Relaxed surfaces of Ru4Ga3Ge (Pmmm)

Miller indices refer to the conventional cell with roughly a = 3.0 Å, b = 4.3 Å, c = 8.6 Å. A slab's termination, or an adsorbate's site, needn't be the most stable one. Unless it was free, the lattice is the bulk crystal's, which may come from another functional.

A (001) slab (3 Ga, 1 Ge and 4 Ru atoms), relaxed in RPBE with the first 4 atoms held:
8
Lattice="3.0469 0 0 0 4.3128 0 0 0 20.9606" pbc="T T F"
Ge 1.523 2.156 5.906
Ru 0 0 5.998
Ru 0 2.156 8.041
Ga 1.523 0 8.149
Ru 0 0 10.231
Ga 1.523 2.156 10.222
Ru 0 2.156 12.311
Ga 1.523 0 12.493

A (001) slab (3 Ga, 1 Ge and 4 Ru atoms), relaxed in RPBE with the first 4 atoms held:
8
Lattice="3.0469 0 0 0 4.3128 0 0 0 20.9606" pbc="T T F"
Ga 1.523 0 5.931
Ru 0 2.156 6.104
Ru 0 0 8.19
Ga 1.523 2.156 8.19
Ga 1.523 0 10.3
Ru 0 2.156 10.34
Ru 0 0 12.425
Ge 1.523 2.156 12.503

A (001) slab with O added as an adsorbate (6 Ga, 2 Ge, 1 O and 8 Ru atoms), relaxed in RPBE with the first 8 atoms held:
17
Lattice="3.0469 4.3128 0 -3.0469 4.3128 0 0 0 20.9606" pbc="T T F"
Ge -1.523 2.156 5.906
Ge 1.523 2.156 5.906
Ru 0 0 5.998
Ru 0 4.313 5.998
Ru 0 2.156 8.041
Ru 0 6.469 8.041
Ga -1.523 4.313 8.149
Ga 1.523 4.313 8.149
Ga 1.523 2.165 10.187
Ga 1.523 6.448 10.195
Ru -3.038 4.305 10.266
Ru -0.009 4.305 10.266
Ru -0.069 2.146 12.37
Ga 1.523 4.224 12.411
Ru 0.068 6.46 12.369
Ga -1.523 4.56 12.459
O -1.524 2.93 13.518

A (001) slab with O added as an adsorbate (6 Ga, 2 Ge, 1 O and 8 Ru atoms), relaxed in RPBE with the first 8 atoms held:
17
Lattice="3.0469 4.3128 0 -3.0469 4.3128 0 0 0 20.9606" pbc="T T F"
Ge -1.523 2.156 5.906
Ge 1.523 2.156 5.906
Ru 0 0 5.998
Ru 0 4.313 5.998
Ru 0 2.156 8.041
Ru 0 6.469 8.041
Ga -1.523 4.313 8.149
Ga 1.523 4.313 8.149
Ga -1.523 2.156 10.244
Ga 1.523 2.156 10.188
Ru 0 0 10.253
Ru 0 4.313 10.253
Ga 1.523 4.086 12.429
Ga -1.523 4.54 12.429
Ru -0.138 2.156 12.472
Ru 0.138 6.469 12.472
O -1.523 2.156 13.815

A (001) slab with OH added as an adsorbate (6 Ga, 2 Ge, 1 H, 1 O and 8 Ru atoms), relaxed in RPBE with the first 8 atoms held:
18
Lattice="3.0469 4.3128 0 -3.0469 4.3128 0 0 0 20.9606" pbc="T T F"
Ge -1.523 2.156 5.906
Ge 1.523 2.156 5.906
Ru 0 0 5.998
Ru 0 4.313 5.998
Ru 0 2.156 8.041
Ru 0 6.469 8.041
Ga -1.523 4.313 8.149
Ga 1.523 4.313 8.149
Ru 0.001 4.31 10.234
Ga -1.523 6.467 10.247
Ga 1.523 6.468 10.227
Ru -0.001 8.623 10.234
Ru -0.172 2.172 12.408
Ga 1.523 4.101 12.435
Ga -1.523 4.536 12.408
Ru 0.172 6.485 12.408
O 1.523 6.348 14.108
H -1.523 2.828 14.671

A (001) slab with OH added as an adsorbate (6 Ga, 2 Ge, 1 H, 1 O and 8 Ru atoms), relaxed in RPBE with the first 8 atoms held:
18
Lattice="3.0469 4.3128 0 -3.0469 4.3128 0 0 0 20.9606" pbc="T T F"
Ge -1.523 2.156 5.906
Ge 1.523 2.156 5.906
Ru 0 0 5.998
Ru 0 4.313 5.998
Ru 0 2.156 8.041
Ru 0 6.469 8.041
Ga -1.523 4.313 8.149
Ga 1.523 4.313 8.149
Ga -1.49 2.156 10.219
Ga 1.487 2.156 10.234
Ru -0.004 4.309 10.243
Ru 3.043 4.317 10.243
Ru 0.016 6.469 12.256
Ga -1.525 4.325 12.438
Ga 1.522 4.301 12.438
Ru -0.002 2.156 12.506
O -0.087 2.156 14.487
H 0.807 2.156 14.872

A (001) slab with OH added as an adsorbate (6 Ga, 2 Ge, 1 H, 1 O and 8 Ru atoms), relaxed in RPBE with the first 8 atoms held:
18
Lattice="3.0469 4.3128 0 -3.0469 4.3128 0 0 0 20.9606" pbc="T T F"
Ge -1.523 2.156 5.906
Ge 1.523 2.156 5.906
Ru 0 0 5.998
Ru 0 4.313 5.998
Ru 0 2.156 8.041
Ru 0 6.469 8.041
Ga -1.523 4.313 8.149
Ga 1.523 4.313 8.149
Ga -1.455 2.156 10.231
Ga 1.473 2.176 10.158
Ru -3.024 4.284 10.287
Ru -0.019 4.342 10.258
Ru -0.075 6.445 12.191
Ru 0.154 2.179 12.361
Ga 1.513 4.395 12.437
Ga -1.519 4.117 12.665
O -2.324 5.214 14.165
H -1.659 5.704 14.681

A (001) slab with CO added as an adsorbate (1 C, 6 Ga, 2 Ge, 1 O and 8 Ru atoms), relaxed in RPBE with the first 8 atoms held:
18
Lattice="3.0469 4.3128 0 -3.0469 4.3128 0 0 0 20.9606" pbc="T T F"
Ge -1.523 2.156 5.906
Ge 1.523 2.156 5.906
Ru 0 0 5.998
Ru 0 4.313 5.998
Ru 0 2.156 8.041
Ru 0 6.469 8.041
Ga -1.523 4.313 8.149
Ga 1.523 4.313 8.149
Ga -1.496 2.154 10.23
Ga 1.495 2.154 10.231
Ru 0 4.31 10.239
Ru 0 8.623 10.239
Ru 0 6.465 12.262
Ga -1.523 4.309 12.488
Ga 1.523 4.307 12.488
Ru -0.001 2.151 12.573
C -0.002 2.152 14.449
O -0.003 2.153 15.613

A (001) slab with CO added as an adsorbate (1 C, 6 Ga, 2 Ge, 1 O and 8 Ru atoms), relaxed in RPBE with the first 8 atoms held:
18
Lattice="3.0469 4.3128 0 -3.0469 4.3128 0 0 0 20.9606" pbc="T T F"
Ga -1.523 4.313 5.931
Ga 1.523 4.313 5.931
Ru 0 2.156 6.104
Ru 0 6.469 6.104
Ru 0 0 8.19
Ga -1.523 2.156 8.19
Ga 1.523 2.156 8.19
Ru 0 4.313 8.19
Ga -1.51 4.312 10.305
Ga 1.51 4.312 10.305
Ru 0 2.113 10.362
Ru 0 6.511 10.362
Ru 0 4.311 12.41
Ge -1.523 6.467 12.483
Ge 1.523 6.467 12.483
Ru 0.001 8.623 12.692
C 0.002 0.003 14.572
O -3.042 4.318 15.735
